Relaxed point defects in La2O3 (Ia-3)

Each is one defect in a periodic cell, named by the atoms that it adds and removes. Nearby atoms may have rearranged, and its site needn't be the most stable one. Unless it was free, the lattice is the bulk crystal's, which may come from another functional.

Ga in place of one La atom (GaLa31O48), relaxed in r2SCAN:
80
Lattice="0 0 -11.3795 0 11.3795 0 11.3795 0 0" pbc="T T T"
La 8.505 2.51 -11.377
La 5.676 5.681 -11.353
La 8.525 8.218 -11.358
La 2.892 8.872 -11.365
La 0.047 0.042 -11.343
La 2.814 3.135 -11.328
La 5.635 11.335 -11.328
O 7.259 4.215 -10.227
O 1.599 7.172 -10.207
O 4.818 9.474 -10.221
O 9.864 9.937 -10.21
O 10.213 1.599 -9.902
O 1.153 4.111 -9.924
O 6.894 7.229 -9.889
O 7.123 1.14 -9.792
O 3.833 1.158 -9.778
O 4.202 4.463 -9.771
O 9.954 6.885 -9.785
O 1.67 10.34 -9.632
La 0.048 8.561 -8.856
La 5.657 2.79 -8.794
Ga 2.884 -0.001 -8.536
La 2.515 5.689 -8.536
La 8.211 5.691 -8.535
La 8.865 11.378 -8.535
La 5.66 8.588 -8.275
La 0.05 2.818 -8.215
O 1.67 1.038 -7.433
O 9.954 4.493 -7.287
O 4.201 6.916 -7.301
O 3.831 10.221 -7.286
O 7.122 10.241 -7.278
O 6.899 4.149 -7.183
O 10.214 9.782 -7.17
O 1.156 7.272 -7.147
O 9.865 1.442 -6.863
O 1.598 4.208 -6.863
O 4.828 1.91 -6.841
O 7.256 7.165 -6.843
La 5.634 0.042 -5.741
La 2.892 2.507 -5.708
La 8.527 3.158 -5.711
La 5.676 5.692 -5.721
La 11.37 5.68 -5.693
La 2.817 8.247 -5.742
La 8.507 8.872 -5.696
La 0.047 11.336 -5.727
O 7.264 1.44 -4.546
O 4.078 4.241 -4.502
O 9.787 7.154 -4.524
O 1.602 9.903 -4.531
O 1.133 1.572 -4.273
O 4.508 7.326 -4.274
O 10.202 4.103 -4.229
O 6.831 9.798 -4.23
O 4.202 1.13 -4.078
O 7.136 4.528 -4.129
O 1.471 6.873 -4.143
O 9.939 10.229 -4.129
La 5.675 2.831 -3.187
La 11.371 8.538 -3.169
La 2.494 0 -2.846
La 8.188 0 -2.847
La 3.159 5.69 -2.846
La 8.84 5.688 -2.844
La 11.366 2.838 -2.521
La 5.669 8.55 -2.503
O 9.939 1.144 -1.559
O 7.135 6.853 -1.565
O 4.201 10.252 -1.609
O 6.829 1.578 -1.46
O 1.472 4.501 -1.548
O 10.199 7.279 -1.464
O 4.506 4.052 -1.418
O 1.132 9.807 -1.417
O 1.603 1.475 -1.159
O 9.79 4.225 -1.165
O 4.078 7.137 -1.188
O 7.263 9.938 -1.144
La 11.372 5.704 -0.001

Ga in place of one La atom (GaLa31O48, charge +2), loosely relaxed in r2SCAN:
80
Lattice="0 0 -11.3795 0 11.3795 0 11.3795 0 0" pbc="T T T"
La 8.519 2.54 -11.361
La 2.79 3.164 -11.35
La 8.545 8.216 -11.364
La 5.671 0.049 -11.329
La 5.681 5.667 -11.35
O 7.268 4.23 -10.2
O 1.569 7.2 -10.193
O 9.829 9.927 -10.199
O 3.757 1.312 -9.981
O 10.201 1.598 -9.913
O 1.145 4.138 -9.914
O 6.841 7.299 -9.888
O 7.105 1.157 -9.763
O 4.21 4.496 -9.769
O 9.934 6.892 -9.77
O 1.538 10.431 -9.797
O 4.451 9.77 -9.68
Ga 2.708 0.209 -8.879
La 5.655 2.825 -8.777
La 0.013 8.558 -8.841
La 8.248 5.649 -8.526
La 2.519 5.692 -8.535
La 8.87 11.375 -8.524
O 3.994 10.234 -8.3
La 0.052 2.821 -8.23
La 5.826 8.429 -8.153
O 1.715 0.999 -7.505
O 9.952 4.474 -7.292
O 6.905 4.127 -7.161
O 4.237 6.915 -7.233
O 7.149 10.188 -7.222
O 1.153 7.248 -7.134
O 10.226 9.784 -7.144
O 9.887 1.432 -6.857
O 4.813 1.809 -6.875
O 1.617 4.184 -6.869
O 7.307 7.121 -6.815
La 5.786 0.098 -5.664
La 2.918 2.488 -5.71
La 8.558 3.143 -5.699
La 5.699 5.638 -5.665
La 11.369 5.64 -5.701
La 0.048 11.329 -5.704
La 2.778 8.086 -5.631
La 8.561 8.858 -5.646
O 1.684 9.895 -4.575
O 7.291 1.41 -4.523
O 4.094 4.203 -4.484
O 9.82 7.138 -4.51
O 1.178 1.544 -4.279
O 10.199 4.098 -4.24
O 4.52 7.275 -4.211
O 6.853 9.794 -4.184
O 4.255 1.086 -4.067
O 7.143 4.49 -4.098
O 1.503 6.837 -4.149
O 9.968 10.222 -4.093
La 5.676 2.832 -3.15
La 0.004 8.51 -3.167
La 2.522 -0.001 -2.839
La 3.184 5.664 -2.801
La 8.84 5.688 -2.835
La 8.199 11.355 -2.796
La 11.37 2.845 -2.544
La 5.662 8.543 -2.466
O 9.89 1.183 -1.589
O 1.451 4.524 -1.572
O 7.133 6.868 -1.561
O 10.208 7.293 -1.467
O 6.788 1.552 -1.407
O 4.519 4.069 -1.424
O 1.149 9.769 -1.446
O 4.207 10.225 -1.441
O 1.57 1.472 -1.195
O 9.787 4.235 -1.16
O 4.082 7.161 -1.111
O 7.211 9.95 -1.058
La 11.346 0.04 -0.034
La 11.364 5.703 -0.001
La 2.783 8.865 -0.002

Ga in place of one La atom (GaLa31O48, charge +4), loosely relaxed in r2SCAN:
80
Lattice="0 0 -11.3795 0 11.3795 0 11.3795 0 0" pbc="T T T"
La 2.826 3.131 -11.359
O 7.255 4.216 -10.228
O 1.577 7.295 -10.164
O 9.975 9.909 -10.201
O 4.052 1.345 -10.074
O 10.199 1.601 -9.955
O 6.799 7.315 -9.956
O 1.146 4.147 -9.949
O 7.156 1.147 -9.811
O 4.208 4.502 -9.809
O 9.9 6.837 -9.758
O 4.32 9.995 -9.778
La 5.683 2.828 -8.887
La 11.285 8.405 -8.786
O 1.842 0.099 -8.54
La 2.518 5.683 -8.54
La 8.159 5.679 -8.541
Ga 3.816 11.378 -8.533
La 8.876 11.354 -8.548
La 11.31 2.904 -8.294
La 5.672 8.521 -8.227
O 1.467 0.972 -7.504
O 4.46 1.355 -7.326
O 9.897 4.502 -7.322
O 4.203 6.875 -7.29
O 7.149 10.182 -7.299
O 6.804 4.045 -7.161
O 1.143 7.213 -7.139
O 10.206 9.757 -7.142
O 4.035 10.023 -7.032
O 9.842 1.444 -6.883
O 1.568 4.105 -6.904
O 7.235 7.138 -6.877
La 2.901 2.464 -5.732
La 8.521 3.139 -5.703
La 0.015 5.641 -5.667
La 5.655 5.68 -5.705
La 2.829 8.242 -5.725
La 8.522 8.809 -5.702
La 5.706 11.319 -5.703
La 11.319 11.303 -5.642
O 7.267 1.422 -4.563
O 4.066 4.174 -4.574
O 9.815 7.129 -4.531
O 1.571 9.9 -4.504
O 1.193 1.574 -4.338
O 4.505 7.281 -4.259
O 4.237 1.142 -4.161
O 10.194 4.075 -4.245
O 6.855 9.77 -4.236
O 7.133 4.508 -4.125
O 1.465 6.842 -4.124
O 9.936 10.195 -4.101
La 5.676 2.831 -3.189
La 0.02 8.493 -3.145
La 3.155 5.663 -2.874
La 8.848 5.666 -2.858
La 2.544 11.364 -2.869
La 8.195 11.363 -2.858
La 0.023 2.86 -2.563
La 5.697 8.512 -2.548
O 9.949 1.125 -1.59
O 1.465 4.517 -1.59
O 7.153 6.848 -1.587
O 4.25 10.194 -1.577
O 6.836 1.569 -1.474
O 4.5 4.063 -1.461
O 10.193 7.272 -1.456
O 1.197 9.786 -1.347
O 1.597 1.453 -1.21
O 9.817 4.216 -1.178
O 4.079 7.158 -1.163
O 7.283 9.931 -1.144
La 11.334 0.099 -0.086
La 2.93 8.812 -0.065
La 5.698 0.02 -0.022
La 8.518 2.536 -0.028
La 0.012 5.701 -0.049
La 5.683 5.657 -0.024
La 8.533 8.215 -0.01

Ga in place of one La atom (GaLa31O48, charge -2), loosely relaxed in r2SCAN:
80
Lattice="0 0 -11.3795 0 11.3795 0 11.3795 0 0" pbc="T T T"
La 2.822 8.87 -11.337
Ga 11.052 0.126 -11.225
O 4.11 1.484 -10.219
O 7.28 4.236 -10.219
O 1.586 7.086 -10.242
O 9.653 9.887 -10.104
O 10.164 1.564 -9.947
O 1.144 4.081 -9.928
O 6.864 7.275 -9.922
O 4.633 9.826 -9.906
O 7.139 1.184 -9.786
O 4.248 4.548 -9.785
O 9.897 6.813 -9.821
O 1.665 9.935 -9.478
La 5.685 2.846 -8.866
La 11.363 8.547 -8.87
La 2.502 5.672 -8.558
La 8.832 0 -8.53
La 8.21 5.687 -8.544
La 3.186 11.362 -8.538
La 0.005 2.808 -8.24
La 5.702 8.538 -8.213
O 1.467 1.166 -7.292
O 9.92 4.506 -7.3
O 4.229 6.832 -7.293
O 7.146 10.212 -7.255
O 1.132 7.224 -7.171
O 4.547 1.61 -7.128
O 6.851 4.105 -7.145
O 10.195 9.776 -7.129
O 9.784 1.477 -6.855
O 1.584 4.194 -6.875
O 7.276 7.143 -6.847
O 4.137 9.905 -6.835
La 2.827 2.492 -5.682
La 8.541 3.174 -5.682
La 0.003 5.654 -5.704
La 5.685 5.687 -5.686
La 2.822 8.193 -5.741
La 8.538 8.857 -5.676
La 5.685 11.376 -5.682
La 11.375 11.365 -5.713
O 1.56 9.899 -4.655
O 9.777 7.112 -4.563
O 7.271 1.465 -4.535
O 4.079 4.236 -4.534
O 1.112 1.564 -4.285
O 10.227 4.087 -4.228
O 1.465 6.817 -4.161
O 4.528 7.296 -4.24
O 6.848 9.788 -4.226
O 4.217 1.126 -4.124
O 7.133 4.518 -4.098
O 9.908 10.225 -4.108
La 5.646 2.831 -3.182
La 0.026 8.525 -3.189
La 8.867 5.678 -2.852
La 8.228 0.012 -2.831
La 3.174 5.736 -2.835
La 2.501 11.32 -2.819
La 0.048 2.804 -2.497
La 5.695 8.548 -2.505
O 9.819 1.297 -1.668
O 1.497 9.422 -1.71
O 1.464 4.612 -1.597
O 7.159 6.85 -1.6
O 4.296 10.253 -1.578
O 6.811 1.611 -1.474
O 1.882 1.663 -1.454
O 4.553 4.144 -1.479
O 10.209 7.268 -1.492
O 9.785 4.253 -1.155
O 7.291 9.923 -1.168
O 4.142 7.164 -1.131
La 5.69 0.015 0
La 8.532 2.525 -0.036
La 2.851 3.172 -0.036
La 0.002 5.697 -0.017
La 5.698 5.702 -0.004
La 8.562 8.226 -0.008

Ga in place of one La atom (GaLa31O48, charge -1, atomic moments summing to 0.7 μB), loosely relaxed in r2SCAN:
80
Lattice="0 0 -11.3795 0 11.3795 0 11.3795 0 0" pbc="T T T"
La 5.689 0.013 -11.378
La 8.491 2.542 -11.374
La 5.688 5.717 -11.375
La 2.819 8.884 -11.352
Ga 10.807 0.166 -11.214
O 9.803 10.08 -10.354
O 1.572 7.088 -10.257
O 4.124 1.487 -10.219
O 7.285 4.248 -10.211
O 10.194 1.553 -9.95
O 1.143 4.085 -9.933
O 6.881 7.301 -9.928
O 4.638 9.839 -9.912
O 7.149 1.197 -9.77
O 4.245 4.553 -9.785
O 9.894 6.874 -9.835
O 1.675 9.956 -9.509
La 0.026 8.55 -8.887
La 5.674 2.862 -8.849
La 2.503 5.679 -8.56
La 8.829 -0.001 -8.517
La 8.216 5.709 -8.537
La 3.188 11.37 -8.537
La 0.023 2.817 -8.233
La 5.689 8.541 -8.211
O 1.467 1.169 -7.28
O 9.929 4.511 -7.306
O 4.224 6.838 -7.295
O 7.152 10.219 -7.268
O 1.127 7.238 -7.181
O 10.17 9.779 -7.192
O 4.547 1.619 -7.116
O 6.859 4.119 -7.147
O 9.763 1.462 -6.891
O 1.589 4.198 -6.875
O 7.272 7.151 -6.852
O 4.138 9.914 -6.833
La 5.686 0 -5.675
La 2.821 2.492 -5.668
La 8.543 3.176 -5.692
La 0.006 5.65 -5.695
La 5.679 5.69 -5.691
La 2.825 8.196 -5.737
La 8.536 8.851 -5.687
La 0 11.36 -5.726
O 9.773 7.105 -4.567
O 1.549 9.897 -4.648
O 7.296 1.459 -4.521
O 4.086 4.23 -4.529
O 1.089 1.553 -4.264
O 10.232 4.058 -4.216
O 1.466 6.822 -4.154
O 4.524 7.288 -4.239
O 6.871 9.8 -4.212
O 4.224 1.135 -4.118
O 7.138 4.518 -4.108
O 9.909 10.227 -4.124
La 5.661 2.835 -3.181
La 0.023 8.521 -3.188
La 8.874 5.658 -2.862
La 3.169 5.721 -2.84
La 2.496 11.322 -2.818
La 8.229 11.36 -2.83
La 0.048 2.762 -2.457
La 5.681 8.542 -2.513
O 1.42 9.493 -1.667
O 1.434 4.567 -1.617
O 7.173 6.86 -1.588
O 4.287 10.251 -1.574
O 6.877 1.615 -1.477
O 4.56 4.14 -1.472
O 10.2 7.241 -1.495
O 9.945 1.009 -1.399
O 1.852 1.639 -1.42
O 9.783 4.18 -1.171
O 7.28 9.917 -1.181
O 4.132 7.161 -1.145
La 2.859 3.164 -0.032
La 11.376 5.686 -0.019
La 8.559 8.223 -0.043

Ga in place of one La atom (GaLa31O48, charge +1, atomic moments summing to 0.9 μB), loosely relaxed in r2SCAN:
80
Lattice="0 0 -11.3795 0 11.3795 0 11.3795 0 0" pbc="T T T"
La 0.018 0.047 -11.37
La 8.515 2.523 -11.375
La 5.68 5.671 -11.363
La 8.537 8.22 -11.365
La 2.825 8.862 -11.378
La 5.652 0.012 -11.334
La 2.804 3.135 -11.332
O 7.268 4.23 -10.219
O 1.577 7.179 -10.207
O 9.853 9.933 -10.21
O 4.629 9.635 -9.953
O 3.799 1.232 -9.864
O 10.205 1.599 -9.911
O 1.154 4.12 -9.924
O 6.85 7.285 -9.889
O 7.113 1.153 -9.785
O 4.209 4.478 -9.779
O 9.941 6.895 -9.783
O 1.613 10.388 -9.714
La 0.037 8.564 -8.851
La 5.661 2.816 -8.785
Ga 2.826 0.075 -8.684
La 2.518 5.687 -8.541
La 8.231 5.674 -8.533
La 8.865 11.377 -8.536
La 0.053 2.814 -8.227
La 5.742 8.5 -8.197
O 3.838 10.243 -7.564
O 1.682 1.032 -7.469
O 9.951 4.487 -7.296
O 4.219 6.896 -7.264
O 6.907 4.147 -7.177
O 10.222 9.785 -7.162
O 7.141 10.216 -7.25
O 1.155 7.255 -7.147
O 9.874 1.436 -6.865
O 1.607 4.195 -6.87
O 4.836 1.892 -6.846
O 7.282 7.14 -6.826
La 5.705 0.074 -5.718
La 2.901 2.496 -5.713
La 8.54 3.15 -5.711
La 5.684 5.66 -5.691
La 11.371 5.657 -5.7
La 2.798 8.169 -5.706
La 8.538 8.864 -5.673
La 0.056 11.336 -5.724
O 1.644 9.897 -4.556
O 7.273 1.42 -4.544
O 4.078 4.222 -4.487
O 9.806 7.144 -4.52
O 1.157 1.556 -4.274
O 10.202 4.095 -4.24
O 1.492 6.865 -4.16
O 4.511 7.303 -4.25
O 6.844 9.799 -4.213
O 4.228 1.102 -4.079
O 7.141 4.504 -4.115
O 9.953 10.227 -4.115
La 5.674 2.83 -3.175
La 11.376 8.525 -3.173
La 3.164 5.678 -2.825
La 8.846 5.684 -2.844
La 2.511 11.374 -2.85
La 8.195 11.369 -2.827
La 11.371 2.838 -2.534
La 5.667 8.546 -2.496
O 9.918 1.16 -1.575
O 1.462 4.511 -1.56
O 7.138 6.861 -1.57
O 10.206 7.284 -1.468
O 4.205 10.229 -1.525
O 6.806 1.566 -1.438
O 4.511 4.059 -1.421
O 1.139 9.79 -1.432
O 1.596 1.47 -1.182
O 9.788 4.226 -1.169
O 4.086 7.151 -1.15
O 7.228 9.945 -1.098
La 11.365 5.695 -0.003

Ga in place of one La atom (GaLa31O48, charge +3, atomic moments summing to 0.9 μB), loosely relaxed in r2SCAN:
80
Lattice="0 0 -11.3795 0 11.3795 0 11.3795 0 0" pbc="T T T"
La 2.828 3.127 -11.354
O 7.253 4.218 -10.234
O 1.569 7.303 -10.166
O 9.973 9.905 -10.194
O 4.053 1.331 -10.052
O 10.202 1.595 -9.964
O 1.139 4.153 -9.949
O 6.798 7.304 -9.95
O 7.152 1.144 -9.818
O 4.211 4.492 -9.809
O 9.891 6.834 -9.758
O 4.359 9.98 -9.795
La 5.694 2.836 -8.88
La 11.271 8.384 -8.78
O 1.885 0.097 -8.611
La 2.519 5.679 -8.543
La 8.149 5.676 -8.541
Ga 3.903 11.364 -8.531
La 8.884 11.366 -8.544
La 11.272 2.938 -8.294
La 5.672 8.51 -8.217
O 1.478 0.918 -7.583
O 4.468 1.364 -7.311
O 9.885 4.532 -7.306
O 4.2 6.866 -7.283
O 7.155 10.185 -7.299
O 6.791 4.061 -7.153
O 1.139 7.201 -7.136
O 10.207 9.764 -7.13
O 4.053 10.026 -7.041
O 9.848 1.455 -6.885
O 1.567 4.084 -6.919
O 7.236 7.135 -6.868
La 2.908 2.471 -5.724
La 8.509 3.15 -5.697
La 0.013 5.641 -5.659
La 5.662 5.689 -5.693
La 2.819 8.242 -5.737
La 8.516 8.797 -5.69
La 5.721 11.323 -5.695
La 11.288 11.309 -5.615
O 4.061 4.169 -4.581
O 7.269 1.427 -4.55
O 9.819 7.128 -4.526
O 1.563 9.911 -4.5
O 1.192 1.579 -4.349
O 4.493 7.29 -4.255
O 4.238 1.135 -4.163
O 10.193 4.077 -4.242
O 6.856 9.767 -4.235
O 7.125 4.512 -4.114
O 1.466 6.846 -4.118
O 9.925 10.205 -4.1
La 5.677 2.831 -3.185
La 0.009 8.492 -3.148
La 3.156 5.66 -2.874
La 8.844 5.677 -2.855
La 2.541 11.369 -2.867
La 8.185 11.357 -2.853
La 0.022 2.874 -2.567
La 5.704 8.503 -2.547
O 9.945 1.135 -1.604
O 1.465 4.52 -1.584
O 7.145 6.847 -1.583
O 4.248 10.191 -1.583
O 6.843 1.572 -1.476
O 4.501 4.064 -1.461
O 10.2 7.271 -1.458
O 1.207 9.782 -1.346
O 1.587 1.453 -1.213
O 9.823 4.221 -1.18
O 4.072 7.159 -1.162
O 7.271 9.922 -1.137
La 11.319 0.093 -0.101
La 2.94 8.815 -0.058
La 5.7 0.023 -0.03
La 8.513 2.544 -0.024
La 0.008 5.703 -0.045
La 5.68 5.658 -0.022
La 8.527 8.207 -0.018
